Relaxed structures from a DFT study of gaseous GaH2(NEtMe); name: (ethylmethylamido)dihydridogallium

They can include metastable forms and fragments. An ion may have rearranged or come apart. Learned potentials proposed many of the starting structures.

The neutral form of GaH2(NEtMe) (3 C, 1 Ga, 10 H and 1 N atoms, singlet), relaxed in ωB97X-D3(BJ):
15
pbc="F F F"
Ga -1.546 -1.233 -1.106
H -1.761 -1.205 -2.653
H -2.174 -2.248 -0.098
C 1.261 -0.237 1.39
C -0.175 0.135 1.019
N -0.466 0.05 -0.405
C 0.178 1.066 -1.216
H 1.488 -1.267 1.071
H 1.994 0.435 0.916
H 1.41 -0.172 2.481
H -0.391 1.161 1.378
H -0.868 -0.533 1.556
H -0.15 0.982 -2.263
H 1.28 0.982 -1.207
H -0.079 2.083 -0.862

The cation of GaH2(NEtMe) (3 C, 1 Ga, 10 H and 1 N atoms, charge +1, doublet), relaxed in ωB97X-D3(BJ):
15
pbc="F F F"
Ga 1.886 -0.472 0.085
H 1.999 -1.876 0.707
H 2.724 0.554 -0.701
C -0.458 -0.869 -1.543
C -0.93 0.101 -0.47
N 0.105 0.316 0.517
C -0.233 1.052 1.706
H -1.215 -0.987 -2.331
H -0.27 -1.872 -1.127
H 0.447 -0.491 -2.058
H -1.845 -0.249 0.043
H -1.185 1.092 -0.896
H 0.667 1.348 2.26
H -0.834 1.942 1.452
H -0.857 0.408 2.356

The anion of GaH2(NEtMe) (3 C, 1 Ga, 10 H and 1 N atoms, charge -1, doublet), relaxed in ωB97X-D3(BJ):
15
pbc="F F F"
Ga -1.623 -1.758 -0.34
H -2.601 -1.534 0.93
H -2.35 -1.755 -1.787
C 0.61 1.498 1.104
C 0.296 0.004 0.927
N -0.33 -0.322 -0.33
C 0.576 -0.24 -1.447
H 1.328 1.856 0.347
H -0.312 2.093 1.001
H 1.048 1.698 2.099
H -0.382 -0.305 1.742
H 1.244 -0.571 1.08
H 0.074 -0.593 -2.363
H 1.494 -0.865 -1.314
H 0.927 0.795 -1.65
